Relaxed structures from a DFT study of these cases:
- atomic N on the Ni/Si-terminated NiSi(111) surface; axes b < a < c, 1.3 N atoms/nm²
- subsurface interstitial N under the Ni/Si-terminated NiSi(111) surface; axes b < a < c, 1.3 N atoms/nm²
- inward diffusion of N at the Ni/Si-terminated NiSi(111) surface; axes b < a < c, 1.3 N atoms/nm²
- outward diffusion of N at the Ni/Si-terminated NiSi(111) surface; axes b < a < c, 1.3 N atoms/nm²
- the transition state for diffusion of N into the Ni/Si-terminated NiSi(111) surface; axes b < a < c, 1.3 N atoms/nm²

They can include metastable forms, forms that only their symmetry keeps from distorting, and reference structures, such as a clean host or a free molecule. Many lattices were held, and may come from another functional. Learned potentials proposed many of the starting structures, and made any amorphous part.

A slab (1 N, 36 Ni and 40 Si atoms), relaxed in rev-vdW-DF2 with the first 26 atoms held:
77
Lattice="10.154 0 0 -0.47 7.5943 0 0 0 24.3" pbc="T T F"
Si 8.977 0.833 5.5
Si 3.665 4.63 5.5
Ni 1.128 0.699 5.714
Ni 5.97 4.496 5.714
Si 5.958 2.223 5.849
Si 0.646 6.02 5.849
Si 3.379 1.497 5.925
Si 8.221 5.294 5.925
Ni 8.209 3.022 6.06
Ni 2.897 6.819 6.06
Si 0.36 2.887 6.274
Si 5.202 6.684 6.274
Ni 7.278 0.711 7.01
Ni 1.966 4.508 7.01
Ni 4.285 3.147 7.279
Ni 9.127 6.944 7.279
Si 1.049 0.97 8.015
Si 5.891 4.768 8.015
Ni 3.354 0.836 8.229
Ni 8.196 4.633 8.229
Si 5.605 1.635 8.44
Si 8.184 2.361 8.365
Si 0.293 5.432 8.44
Si 2.872 6.158 8.365
Ni 0.281 3.159 8.575
Ni 5.123 6.956 8.575
Si 2.585 3.021 8.762
Si 7.429 6.82 8.78
Ni 4.196 4.651 9.548
Ni 9.499 0.856 9.56
Ni 6.507 3.289 9.813
Ni 1.179 7.095 9.804
Si 3.245 1.138 10.517
Si 8.09 4.932 10.531
Ni 5.56 1.002 10.732
Ni 0.254 4.803 10.769
Si 0.218 2.531 10.883
Si 2.51 5.583 10.934
Si 5.074 6.325 10.878
Si 7.802 1.761 11
Ni 2.469 3.304 11.067
Ni 7.317 7.092 11.103
Si 4.786 3.174 11.312
Si 9.632 6.976 11.332
Ni 1.543 1.014 12.032
Ni 6.378 4.812 12.045
Ni 8.672 3.464 12.3
Ni 3.395 7.256 12.276
Si 5.486 1.312 13.04
Si 0.1 5.084 13.1
Ni 2.41 4.94 13.194
Ni 7.798 1.146 13.357
Si 10.028 1.976 13.432
Si 2.421 2.682 13.388
Si 7.264 6.458 13.431
Si 4.648 5.712 13.457
Ni 4.684 3.461 13.607
Ni 9.522 7.27 13.632
Si 6.992 3.33 13.821
Si 1.692 7.122 13.784
Ni 3.747 1.187 14.511
Ni 8.594 4.99 14.677
Ni 5.497 7.413 14.739
Ni 0.812 3.648 14.834
Ni -0.011 1.408 15.604
Si 2.304 5.203 15.619
Ni 4.65 5.177 15.724
Si 7.673 1.136 15.84
Si 2.177 2.145 16.032
Si 4.537 2.933 15.975
Ni 6.763 3.57 16.047
Si 6.802 5.892 16
Si 9.359 6.79 16.029
Ni 1.453 7.432 15.988
Si 9.025 3.261 16.141
Si 3.711 7.205 16.243
N 7.742 7.204 16.756

A slab (1 N, 36 Ni and 40 Si atoms), relaxed in rev-vdW-DF2 with the first 26 atoms held:
77
Lattice="10.154 0 0 -0.47 7.5943 0 0 0 24.3" pbc="T T F"
Si 8.977 0.833 5.5
Si 3.665 4.63 5.5
Ni 1.128 0.699 5.714
Ni 5.97 4.496 5.714
Si 5.958 2.223 5.849
Si 0.646 6.02 5.849
Si 3.379 1.497 5.925
Si 8.221 5.294 5.925
Ni 8.209 3.022 6.06
Ni 2.897 6.819 6.06
Si 0.36 2.887 6.274
Si 5.202 6.684 6.274
Ni 7.278 0.711 7.01
Ni 1.966 4.508 7.01
Ni 4.285 3.147 7.279
Ni 9.127 6.944 7.279
Si 1.049 0.97 8.015
Si 5.891 4.768 8.015
Ni 3.354 0.836 8.229
Ni 8.196 4.633 8.229
Si 5.605 1.635 8.44
Si 8.184 2.361 8.365
Si 0.293 5.432 8.44
Si 2.872 6.158 8.365
Ni 0.281 3.159 8.575
Ni 5.123 6.956 8.575
Si 2.586 3.022 8.772
Si 7.428 6.82 8.775
Ni 9.509 0.846 9.557
Ni 4.189 4.659 9.552
Ni 6.494 3.297 9.804
Ni 1.179 7.084 9.812
Si 3.236 1.134 10.525
Si 8.082 4.941 10.521
Ni 5.559 1.001 10.738
Ni 0.246 4.799 10.748
Si 7.817 1.768 10.939
Si 0.228 2.521 10.884
Si 5.059 6.326 10.895
Si 2.497 5.579 10.974
Ni 2.464 3.306 11.085
Ni 7.311 7.098 11.096
Si 4.778 3.179 11.303
Si 9.631 6.965 11.343
Ni 6.368 4.805 12.039
Ni 1.536 1.007 12.051
Ni 8.7 3.457 12.238
Ni 3.387 7.263 12.299
Si 5.505 1.305 13.033
Si 0.142 5.028 13.099
Ni 7.779 1.141 13.245
Ni 2.456 4.949 13.28
Si 2.393 2.709 13.398
Si 7.237 6.474 13.42
Si 9.99 1.945 13.471
Si 4.68 5.732 13.496
Ni 4.689 3.472 13.606
Ni 9.513 7.231 13.638
Si 7.021 3.328 13.761
Si 1.678 7.09 13.799
Ni 3.755 1.221 14.395
Ni 8.557 4.948 14.547
Ni 5.486 7.41 14.842
Ni 0.774 3.526 14.941
Si 7.44 1.423 15.63
Ni 9.811 1.331 15.701
Si 2.232 5.099 15.751
Ni 4.535 5.236 15.832
Si 1.926 1.789 15.916
Ni 1.12 7.132 15.947
Si 4.677 3.006 15.98
Ni 6.764 3.665 15.966
Si 6.812 5.924 15.988
Si 9.051 6.738 16.057
Si 3.47 7.401 16.178
Si 8.99 3.366 16.262
N 3.633 1.679 16.525

A slab (1 N, 36 Ni and 40 Si atoms), relaxed in rev-vdW-DF2 with the first 26 atoms held:
77
Lattice="10.154 0 0 -0.47 7.5943 0 0 0 24.3" pbc="T T F"
Si 8.977 0.833 5.5
Si 3.665 4.63 5.5
Ni 1.128 0.699 5.714
Ni 5.97 4.496 5.714
Si 5.958 2.223 5.849
Si 0.646 6.02 5.849
Si 3.379 1.497 5.925
Si 8.221 5.294 5.925
Ni 8.209 3.022 6.06
Ni 2.897 6.819 6.06
Si 0.36 2.887 6.274
Si 5.202 6.684 6.274
Ni 7.278 0.711 7.01
Ni 1.966 4.508 7.01
Ni 4.285 3.147 7.279
Ni 9.127 6.944 7.279
Si 1.049 0.97 8.015
Si 5.891 4.768 8.015
Ni 3.354 0.836 8.229
Ni 8.196 4.633 8.229
Si 5.605 1.635 8.44
Si 8.184 2.361 8.365
Si 0.293 5.432 8.44
Si 2.872 6.158 8.365
Ni 0.281 3.159 8.575
Ni 5.123 6.956 8.575
Si 2.586 3.02 8.781
Si 7.429 6.829 8.776
Ni 9.508 0.863 9.557
Ni 4.188 4.649 9.555
Ni 6.495 3.293 9.781
Ni 1.189 7.092 9.806
Si 3.252 1.118 10.534
Si 8.088 4.945 10.504
Ni 5.581 0.986 10.745
Ni 0.247 4.824 10.759
Si 7.826 1.81 10.946
Si 0.225 2.551 10.885
Si 5.052 6.312 10.906
Si 2.489 5.57 11
Ni 2.479 3.308 11.107
Ni 7.299 7.12 11.109
Si 4.794 3.142 11.289
Si 9.635 6.992 11.302
Ni 1.52 1.038 12.038
Ni 6.384 4.78 11.978
Ni 8.708 3.504 12.275
Ni 3.389 7.231 12.299
Si 5.453 1.29 13.065
Si 0.15 5.098 13.103
Ni 7.763 1.244 13.241
Si 7.378 6.457 13.339
Si 2.393 2.696 13.413
Ni 2.454 4.995 13.398
Si 9.99 2.02 13.529
Si 4.646 5.656 13.457
Ni 4.656 3.419 13.553
Ni 9.492 7.339 13.583
Si 7.024 3.425 13.815
Si 1.644 7.178 13.811
N 5.937 6.443 14.378
Ni 3.7 1.122 14.465
Ni 8.699 5.12 14.691
Ni 0.78 3.666 14.874
Ni 5.957 0.503 15.364
Si 7.87 1.603 15.634
Ni -0.037 1.519 15.833
Si 4.946 2.518 15.825
Ni 4.049 4.628 15.77
Si 1.904 5.372 15.798
Si 9.549 6.856 15.922
Si 2.329 2.307 15.995
Ni 6.848 3.783 16.031
Ni 2.008 0.013 16.062
Si 6.044 5.904 16.087
Si 3.706 6.981 16.325
Si 9.13 3.59 16.408

A slab (1 N, 36 Ni and 40 Si atoms), relaxed in rev-vdW-DF2 with the first 26 atoms held:
77
Lattice="10.154 0 0 -0.47 7.5943 0 0 0 24.3" pbc="T T F"
Si 8.977 0.833 5.5
Si 3.665 4.63 5.5
Ni 1.128 0.699 5.714
Ni 5.97 4.496 5.714
Si 5.958 2.223 5.849
Si 0.646 6.02 5.849
Si 3.379 1.497 5.925
Si 8.221 5.294 5.925
Ni 8.209 3.022 6.06
Ni 2.897 6.819 6.06
Si 0.36 2.887 6.274
Si 5.202 6.684 6.274
Ni 7.278 0.711 7.01
Ni 1.966 4.508 7.01
Ni 4.285 3.147 7.279
Ni 9.127 6.944 7.279
Si 1.049 0.97 8.015
Si 5.891 4.768 8.015
Ni 3.354 0.836 8.229
Ni 8.196 4.633 8.229
Si 5.605 1.635 8.44
Si 8.184 2.361 8.365
Si 0.293 5.432 8.44
Si 2.872 6.158 8.365
Ni 0.281 3.159 8.575
Ni 5.123 6.956 8.575
Si 2.583 3.021 8.77
Si 7.429 6.821 8.775
Ni 4.193 4.643 9.543
Ni 9.508 0.847 9.569
Ni 6.504 3.293 9.812
Ni 1.158 7.088 9.824
Si 3.225 1.146 10.509
Si 8.091 4.943 10.522
Ni 5.554 1.003 10.723
Ni 0.248 4.81 10.789
Si 0.221 2.528 10.892
Si 2.507 5.573 10.917
Si 5.073 6.319 10.864
Si 7.804 1.756 10.956
Ni 2.464 3.299 11.087
Ni 7.309 7.092 11.093
Si 4.786 3.174 11.307
Si 9.617 6.984 11.405
Ni 6.377 4.815 12.027
Ni 1.527 1.012 12.057
Ni 3.407 7.269 12.218
Ni 8.676 3.446 12.251
Si 5.444 1.298 13.04
Si 0.103 5.041 13.123
Ni 2.429 4.918 13.181
Ni 7.748 1.139 13.269
Si 2.373 2.672 13.43
Si 4.672 5.744 13.438
Si 7.271 6.47 13.423
Si 9.966 1.942 13.477
Ni 4.652 3.466 13.591
Si 1.751 7.07 13.707
Si 6.986 3.338 13.772
Ni 9.564 7.221 13.776
Ni 3.727 1.163 14.515
Ni 8.524 4.93 14.59
Ni 5.505 7.422 14.81
Ni 0.678 3.585 14.906
Si 7.463 1.438 15.649
Si 2.224 5.171 15.581
Ni 4.573 5.163 15.675
Ni 9.887 1.356 15.757
N 9.679 7.048 15.814
Si 6.766 5.883 15.934
Ni 1.344 7.455 15.856
Si 2.124 2.148 16.015
Si 4.491 2.917 15.961
Ni 6.671 3.612 15.972
Si 3.625 7.176 16.237
Si 8.959 3.409 16.304
Si 8.544 7.076 17.13

A slab (1 N, 36 Ni and 40 Si atoms), relaxed in rev-vdW-DF2 with the first 26 atoms held:
77
Lattice="10.154 0 0 -0.47 7.5943 0 0 0 24.3" pbc="T T F"
Si 8.977 0.833 5.5
Si 3.665 4.63 5.5
Ni 1.128 0.699 5.714
Ni 5.97 4.496 5.714
Si 5.958 2.223 5.849
Si 0.646 6.02 5.849
Si 3.379 1.497 5.925
Si 8.221 5.294 5.925
Ni 8.209 3.022 6.06
Ni 2.897 6.819 6.06
Si 0.36 2.887 6.274
Si 5.202 6.684 6.274
Ni 7.278 0.711 7.01
Ni 1.966 4.508 7.01
Ni 4.285 3.147 7.279
Ni 9.127 6.944 7.279
Si 1.049 0.97 8.015
Si 5.891 4.768 8.015
Ni 3.354 0.836 8.229
Ni 8.196 4.633 8.229
Si 5.605 1.635 8.44
Si 8.184 2.361 8.365
Si 0.293 5.432 8.44
Si 2.872 6.158 8.365
Ni 0.281 3.159 8.575
Ni 5.123 6.956 8.575
Si 2.583 3.018 8.791
Si 7.425 6.808 8.762
Ni 9.504 0.846 9.528
Ni 4.181 4.648 9.545
Ni 6.481 3.301 9.785
Ni 1.184 7.09 9.806
Si 8.091 4.912 10.53
Si 3.219 1.127 10.559
Ni 5.564 1.006 10.752
Ni 0.249 4.784 10.775
Si 7.833 1.795 10.889
Si 0.234 2.496 10.894
Si 5.037 6.33 10.888
Si 2.501 5.57 10.954
Ni 2.453 3.292 11.133
Ni 7.307 7.092 11.059
Si 4.775 3.178 11.303
Si 9.627 6.984 11.286
Ni 6.361 4.808 12.007
Ni 1.524 1.027 12.14
Ni 8.739 3.423 12.301
Ni 3.359 7.253 12.307
Ni 7.636 1.148 13.067
Si 5.403 1.301 13.051
Si 0.166 5.083 13.085
Ni 2.448 4.971 13.254
Si 7.245 6.437 13.37
Si 2.425 2.69 13.491
Si 4.681 5.766 13.497
Ni 9.463 7.257 13.527
Ni 4.684 3.498 13.592
Si 9.995 2.009 13.694
Si 7.016 3.395 13.761
Si 1.671 7.147 13.888
Ni 3.819 1.221 14.605
Ni 8.667 5.005 14.583
Ni 5.65 7.43 14.817
Ni 0.881 3.714 14.926
N 9.241 1.064 15.171
Si 7.47 1.485 15.459
Si 2.475 5.235 15.648
Ni 4.86 5.236 15.752
Si 4.708 3.024 15.964
Ni 6.953 3.665 15.994
Si 7.119 6.018 16.04
Si 9.433 7.096 15.975
Ni 1.604 7.476 16.097
Si 2.441 2.239 16.218
Si 3.851 7.228 16.295
Si 9.2 3.665 16.417
Ni 0.327 1.808 16.503

A slab (1 N, 36 Ni and 40 Si atoms), relaxed in rev-vdW-DF2 with the first 26 atoms held:
77
Lattice="10.154 0 0 -0.47 7.5943 0 0 0 24.3" pbc="T T F"
Si 8.977 0.833 5.5
Si 3.665 4.63 5.5
Ni 1.128 0.699 5.714
Ni 5.97 4.496 5.714
Si 5.958 2.223 5.849
Si 0.646 6.02 5.849
Si 3.379 1.497 5.925
Si 8.221 5.294 5.925
Ni 8.209 3.022 6.06
Ni 2.897 6.819 6.06
Si 0.36 2.887 6.274
Si 5.202 6.684 6.274
Ni 7.278 0.711 7.01
Ni 1.966 4.508 7.01
Ni 4.285 3.147 7.279
Ni 9.127 6.944 7.279
Si 1.049 0.97 8.015
Si 5.891 4.768 8.015
Ni 3.354 0.836 8.229
Ni 8.196 4.633 8.229
Si 5.605 1.635 8.44
Si 8.184 2.361 8.365
Si 0.293 5.432 8.44
Si 2.872 6.158 8.365
Ni 0.281 3.159 8.575
Ni 5.123 6.956 8.575
Si 2.588 3.016 8.785
Si 7.424 6.81 8.751
Ni 9.509 0.846 9.535
Ni 4.187 4.65 9.562
Ni 6.465 3.314 9.809
Ni 1.175 7.083 9.814
Si 3.256 1.115 10.536
Si 8.046 4.957 10.524
Ni 5.561 1.008 10.8
Si 7.814 1.798 10.84
Ni 0.229 4.795 10.753
Si 0.246 2.513 10.863
Si 5.032 6.333 10.912
Si 2.49 5.553 10.959
Ni 7.29 7.111 11.044
Ni 2.48 3.28 11.101
Si 9.61 6.978 11.326
Si 4.791 3.197 11.362
Ni 1.547 0.984 12.045
Ni 6.331 4.901 12.127
Ni 8.703 3.498 12.21
Ni 3.375 7.198 12.332
Ni 7.946 1.331 13.018
Si 0.062 5.046 13.094
Si 5.349 1.148 13.163
Ni 2.373 4.859 13.231
Si 7.244 6.599 13.348
Si -0.104 1.93 13.439
Si 2.373 2.628 13.449
Ni 9.502 7.226 13.623
Si 6.977 3.325 13.719
Ni 4.664 3.351 13.675
Si 4.529 5.675 13.711
Si 1.631 7.008 13.795
N 6.7 0.347 14.113
Ni 8.39 5.015 14.5
Ni 3.563 1.034 14.583
Ni 0.573 3.55 14.879
Ni 5.166 7.272 15.581
Si 7.395 1.233 15.657
Ni 9.705 1.318 15.659
Si 2.061 5.045 15.66
Ni 6.505 3.408 15.891
Ni 4.396 4.95 15.876
Ni 1.067 7.278 15.945
Si 1.855 1.954 16.006
Si 4.309 2.692 16.002
Si 8.956 6.716 16.034
Si 8.777 3.358 16.177
Si 6.709 5.661 16.204
Si 3.21 6.976 16.583

A slab (1 N, 36 Ni and 40 Si atoms), relaxed in rev-vdW-DF2 with the first 26 atoms held:
77
Lattice="10.154 0 0 -0.47 7.5943 0 0 0 24.3" pbc="T T F"
Si 8.977 0.833 5.5
Si 3.665 4.63 5.5
Ni 1.128 0.699 5.714
Ni 5.97 4.496 5.714
Si 5.958 2.223 5.849
Si 0.646 6.02 5.849
Si 3.379 1.497 5.925
Si 8.221 5.294 5.925
Ni 8.209 3.022 6.06
Ni 2.897 6.819 6.06
Si 0.36 2.887 6.274
Si 5.202 6.684 6.274
Ni 7.278 0.711 7.01
Ni 1.966 4.508 7.01
Ni 4.285 3.147 7.279
Ni 9.127 6.944 7.279
Si 1.049 0.97 8.015
Si 5.891 4.768 8.015
Ni 3.354 0.836 8.229
Ni 8.196 4.633 8.229
Si 5.605 1.635 8.44
Si 8.184 2.361 8.365
Si 0.293 5.432 8.44
Si 2.872 6.158 8.365
Ni 0.281 3.159 8.575
Ni 5.123 6.956 8.575
Si 2.584 3.025 8.776
Si 7.426 6.831 8.773
Ni 4.185 4.647 9.54
Ni 9.507 0.844 9.565
Ni 6.514 3.287 9.807
Ni 1.167 7.084 9.82
Si 3.219 1.14 10.523
Si 8.097 4.958 10.477
Ni 5.552 1.008 10.716
Ni 0.265 4.824 10.814
Si 0.225 2.531 10.891
Si 5.043 6.345 10.867
Si 7.816 1.758 10.954
Si 2.508 5.582 10.952
Ni 2.477 3.306 11.107
Ni 7.322 7.095 11.109
Si 4.79 3.173 11.304
Si 9.633 6.974 11.38
Ni 6.29 4.853 11.965
Ni 1.529 1.037 12.063
Ni 8.708 3.453 12.201
Ni 3.382 7.279 12.272
Si 5.499 1.28 13.022
Ni 2.455 4.951 13.234
Si 0.14 5.08 13.214
Ni 7.808 1.193 13.304
Si 2.449 2.659 13.438
N 7.727 4.614 13.424
Si 7.41 6.431 13.432
Si 4.671 5.771 13.474
Si -0.124 2.014 13.557
Ni 4.669 3.465 13.586
Ni 9.579 7.302 13.663
Si 1.749 7.179 13.844
Si 6.895 3.208 14.054
Ni 3.883 1.194 14.584
Ni 5.731 7.397 14.791
Ni 0.857 3.66 14.928
Ni 8.787 5.153 15.085
Si 2.409 5.254 15.624
Si 7.788 1.35 15.731
Ni 4.797 5.17 15.692
Ni 0.013 1.429 15.831
Si 4.659 2.944 15.995
Si 2.273 2.209 16.057
Si 6.917 5.986 16.127
Si -0.385 6.826 16.06
Ni 1.711 7.523 16.061
Ni 6.868 3.609 16.237
Si 3.929 7.202 16.308
Si 9.17 3.345 16.436

A slab (1 N, 36 Ni and 40 Si atoms), relaxed in rev-vdW-DF2 with the first 26 atoms held:
77
Lattice="10.154 0 0 -0.47 7.5943 0 0 0 24.3" pbc="T T F"
Si 8.977 0.833 5.5
Si 3.665 4.63 5.5
Ni 1.128 0.699 5.714
Ni 5.97 4.496 5.714
Si 5.958 2.223 5.849
Si 0.646 6.02 5.849
Si 3.379 1.497 5.925
Si 8.221 5.294 5.925
Ni 8.209 3.022 6.06
Ni 2.897 6.819 6.06
Si 0.36 2.887 6.274
Si 5.202 6.684 6.274
Ni 7.278 0.711 7.01
Ni 1.966 4.508 7.01
Ni 4.285 3.147 7.279
Ni 9.127 6.944 7.279
Si 1.049 0.97 8.015
Si 5.891 4.768 8.015
Ni 3.354 0.836 8.229
Ni 8.196 4.633 8.229
Si 5.605 1.635 8.44
Si 8.184 2.361 8.365
Si 0.293 5.432 8.44
Si 2.872 6.158 8.365
Ni 0.281 3.159 8.575
Ni 5.123 6.956 8.575
Si 2.576 3.014 8.75
Si 7.421 6.801 8.769
Ni 9.506 0.859 9.55
Ni 4.173 4.636 9.536
Ni 6.489 3.282 9.81
Ni 1.147 7.094 9.794
Si 3.315 1.142 10.459
Si 8.045 4.891 10.573
Ni 5.578 0.974 10.798
Si 7.807 1.708 10.904
Si 0.198 2.566 10.89
Ni 0.183 4.855 10.917
Si 2.456 5.568 10.882
Si 4.996 6.294 10.912
Ni 2.442 3.328 11.058
Ni 7.234 7.033 11.082
Si 4.747 3.157 11.293
Si 9.539 7.02 11.293
Ni 1.688 1.149 11.896
Ni 6.298 4.747 12.058
Ni 8.591 3.298 12.328
Ni 3.243 7.196 12.256
N 0.321 0.213 12.862
Ni 7.386 1.035 13.111
Si 5.142 1.233 13.094
Ni 2.167 4.967 13.143
Si -0.135 4.909 13.263
Si 2.139 2.726 13.435
Si 4.483 5.653 13.434
Si 7.047 6.401 13.47
Ni 4.401 3.407 13.572
Si 9.552 1.602 13.685
Si 6.73 3.169 13.744
Si 1.39 7.069 13.739
Ni 9.192 6.842 14.341
Ni 3.375 1.071 14.466
Ni 8.186 4.713 14.642
Ni 0.365 3.34 14.883
Ni 5.233 7.274 14.872
Si 7.251 1.218 15.587
Si 1.872 4.961 15.649
Ni 4.256 5.04 15.665
Si 4.086 2.821 15.927
Ni 6.316 3.427 15.918
Ni 9.589 1.212 15.962
Si 1.743 1.882 16.037
Ni 0.98 7.188 15.987
Si 6.533 5.727 16.062
Si 3.247 7.014 16.15
Si 8.585 3.225 16.378
Si 8.801 6.584 16.531

A slab (1 N, 36 Ni and 40 Si atoms), relaxed in rev-vdW-DF2 with the first 26 atoms held:
77
Lattice="10.154 0 0 -0.47 7.5943 0 0 0 24.3" pbc="T T F"
Si 8.977 0.833 5.5
Si 3.665 4.63 5.5
Ni 1.128 0.699 5.714
Ni 5.97 4.496 5.714
Si 5.958 2.223 5.849
Si 0.646 6.02 5.849
Si 3.379 1.497 5.925
Si 8.221 5.294 5.925
Ni 8.209 3.022 6.06
Ni 2.897 6.819 6.06
Si 0.36 2.887 6.274
Si 5.202 6.684 6.274
Ni 7.278 0.711 7.01
Ni 1.966 4.508 7.01
Ni 4.285 3.147 7.279
Ni 9.127 6.944 7.279
Si 1.049 0.97 8.015
Si 5.891 4.768 8.015
Ni 3.354 0.836 8.229
Ni 8.196 4.633 8.229
Si 5.605 1.635 8.44
Si 8.184 2.361 8.365
Si 0.293 5.432 8.44
Si 2.872 6.158 8.365
Ni 0.281 3.159 8.575
Ni 5.123 6.956 8.575
Si 2.589 3.016 8.72
Si 7.428 6.818 8.782
Ni 9.496 0.849 9.555
Ni 4.208 4.67 9.586
Ni 6.49 3.287 9.831
Ni 1.145 7.1 9.785
Si 3.239 1.094 10.505
Si 8.084 4.935 10.528
Ni 5.541 1.051 10.838
Ni 0.245 4.818 10.754
Si 0.225 2.517 10.882
Ni 2.397 3.304 10.913
Si 2.499 5.642 10.912
Si 5.083 6.328 10.93
Si 7.826 1.781 10.964
Ni 7.305 7.102 11.112
Si 9.614 6.959 11.339
Si 4.796 3.22 11.408
Ni 1.529 0.966 12.017
Ni 6.414 4.82 12.1
Ni 8.764 3.471 12.27
Ni 3.453 7.285 12.316
N 3.441 3.414 12.615
Si 0.224 5.074 13.085
Si 5.583 1.214 13.195
Ni 2.522 4.993 13.213
Ni 7.871 1.121 13.258
Si -0.095 1.96 13.504
Si 7.373 6.454 13.462
Si 2.444 2.358 13.576
Si 4.812 5.818 13.6
Ni 9.616 7.257 13.642
Si 7.193 3.308 13.849
Si 1.772 7.118 13.824
Ni 4.974 3.459 13.864
Ni 8.733 4.975 14.611
Ni 3.935 1.138 14.764
Ni 0.928 3.599 14.853
Ni 5.757 7.408 15.002
Si 2.42 5.179 15.647
Si 7.773 1.376 15.692
Ni -0.014 1.385 15.76
Ni 4.796 5.177 15.838
Ni 6.866 3.602 16.036
Si 9.468 6.754 16.025
Ni 1.55 7.382 16.027
Si 4.636 2.94 16.15
Si 7.107 5.893 16.102
Si 2.248 2.115 16.161
Si 9.155 3.376 16.284
Si 3.815 7.121 16.407

A slab (1 N, 36 Ni and 40 Si atoms), relaxed in rev-vdW-DF2 with the first 26 atoms held:
77
Lattice="10.154 0 0 -0.47 7.5943 0 0 0 24.3" pbc="T T F"
Si 8.977 0.833 5.5
Si 3.665 4.63 5.5
Ni 1.128 0.699 5.714
Ni 5.97 4.496 5.714
Si 5.958 2.223 5.849
Si 0.646 6.02 5.849
Si 3.379 1.497 5.925
Si 8.221 5.294 5.925
Ni 8.209 3.022 6.06
Ni 2.897 6.819 6.06
Si 0.36 2.887 6.274
Si 5.202 6.684 6.274
Ni 7.278 0.711 7.01
Ni 1.966 4.508 7.01
Ni 4.285 3.147 7.279
Ni 9.127 6.944 7.279
Si 1.049 0.97 8.015
Si 5.891 4.768 8.015
Ni 3.354 0.836 8.229
Ni 8.196 4.633 8.229
Si 5.605 1.635 8.44
Si 8.184 2.361 8.365
Si 0.293 5.432 8.44
Si 2.872 6.158 8.365
Ni 0.281 3.159 8.575
Ni 5.123 6.956 8.575
Si 2.58 3.032 8.763
Si 7.421 6.818 8.772
Ni 9.502 0.851 9.563
Ni 4.187 4.657 9.558
Ni 6.497 3.305 9.82
Ni 1.185 7.1 9.805
Si 3.264 1.165 10.503
Si 8.078 4.96 10.538
Ni 0.237 4.751 10.694
Ni 5.553 1.001 10.756
Si 7.791 1.752 10.928
Si 0.192 2.515 10.904
Si 5.034 6.331 10.908
Si 2.478 5.584 10.951
Ni 2.474 3.341 11.06
Ni 7.297 7.087 11.101
Si 4.776 3.189 11.335
Si 9.636 6.962 11.29
Ni 1.6 1.158 11.996
Ni 6.353 4.831 12.069
Ni 8.605 3.439 12.25
Ni 3.312 7.256 12.287
N -0.069 6.552 12.966
Si 5.345 1.287 13.09
Si 0.042 4.786 13.102
Ni 7.639 1.156 13.198
Ni 2.401 4.929 13.253
Si 2.322 2.706 13.447
Si 9.951 1.878 13.544
Si 4.602 5.745 13.495
Si 7.082 6.501 13.483
Ni 4.604 3.464 13.628
Si 1.492 7.127 13.709
Si 6.913 3.281 13.79
Ni 9.033 7.385 14.325
Ni 3.593 1.16 14.532
Ni 8.372 4.931 14.648
Ni 0.623 3.605 14.926
Ni 5.411 7.414 14.911
Si 7.535 1.317 15.615
Si 2.068 5.221 15.627
Ni 4.464 5.173 15.727
Ni 1.173 7.387 15.936
Ni 9.854 1.475 16.022
Si 4.311 2.932 15.983
Ni 6.531 3.576 15.965
Si 1.985 2.084 16.065
Si 6.779 5.906 16.127
Si 3.462 7.168 16.233
Si 8.805 3.425 16.31
Si 9.096 6.747 16.484

A slab (1 N, 36 Ni and 40 Si atoms), relaxed in rev-vdW-DF2 with the first 26 atoms held:
77
Lattice="10.154 0 0 -0.47 7.5943 0 0 0 24.3" pbc="T T F"
Si 8.977 0.833 5.5
Si 3.665 4.63 5.5
Ni 1.128 0.699 5.714
Ni 5.97 4.496 5.714
Si 5.958 2.223 5.849
Si 0.646 6.02 5.849
Si 3.379 1.497 5.925
Si 8.221 5.294 5.925
Ni 8.209 3.022 6.06
Ni 2.897 6.819 6.06
Si 0.36 2.887 6.274
Si 5.202 6.684 6.274
Ni 7.278 0.711 7.01
Ni 1.966 4.508 7.01
Ni 4.285 3.147 7.279
Ni 9.127 6.944 7.279
Si 1.049 0.97 8.015
Si 5.891 4.768 8.015
Ni 3.354 0.836 8.229
Ni 8.196 4.633 8.229
Si 5.605 1.635 8.44
Si 8.184 2.361 8.365
Si 0.293 5.432 8.44
Si 2.872 6.158 8.365
Ni 0.281 3.159 8.575
Ni 5.123 6.956 8.575
Si 2.585 3.022 8.775
Si 7.425 6.818 8.77
Ni 9.505 0.846 9.545
Ni 4.192 4.646 9.555
Ni 6.476 3.292 9.814
Ni 1.189 7.093 9.808
Si 3.249 1.146 10.525
Si 8.068 4.938 10.513
Ni 0.237 4.794 10.724
Ni 5.563 1.016 10.788
Si 7.818 1.773 10.921
Si 0.22 2.519 10.882
Si 2.491 5.562 10.947
Si 5.054 6.325 10.898
Ni 2.462 3.3 11.093
Ni 7.307 7.093 11.087
Si 9.634 6.97 11.31
Si 4.773 3.194 11.361
Ni 1.543 1.022 12.041
Ni 6.367 4.815 12.049
Ni 8.691 3.461 12.232
Ni 3.372 7.245 12.257
Si 0.141 5.054 13.046
Si 5.409 1.27 13.121
Ni 7.731 1.129 13.189
Ni 2.458 4.925 13.253
Si 2.425 2.672 13.441
Si 7.24 6.464 13.408
Si 9.974 1.952 13.461
Si 4.656 5.745 13.524
Ni 4.679 3.463 13.65
Ni 9.496 7.255 13.586
Si 7.009 3.294 13.743
Si 1.661 7.078 13.746
Ni 3.665 1.108 14.545
Ni 8.587 4.936 14.525
Ni 0.726 3.614 14.851
Ni 5.565 7.4 14.873
Si 7.557 1.411 15.575
Si 2.234 5.228 15.624
Ni 9.896 1.347 15.688
Ni 6.738 3.714 15.924
Ni 4.661 5.175 15.857
Si 9.385 6.687 15.945
Ni 1.375 7.366 15.922
Si 1.918 2.064 16.009
Si 7.031 6.011 15.966
Si 9.009 3.386 16.266
Si 3.716 7.269 16.338
N 4.995 3.434 16.376
Si 4.099 2.059 16.812
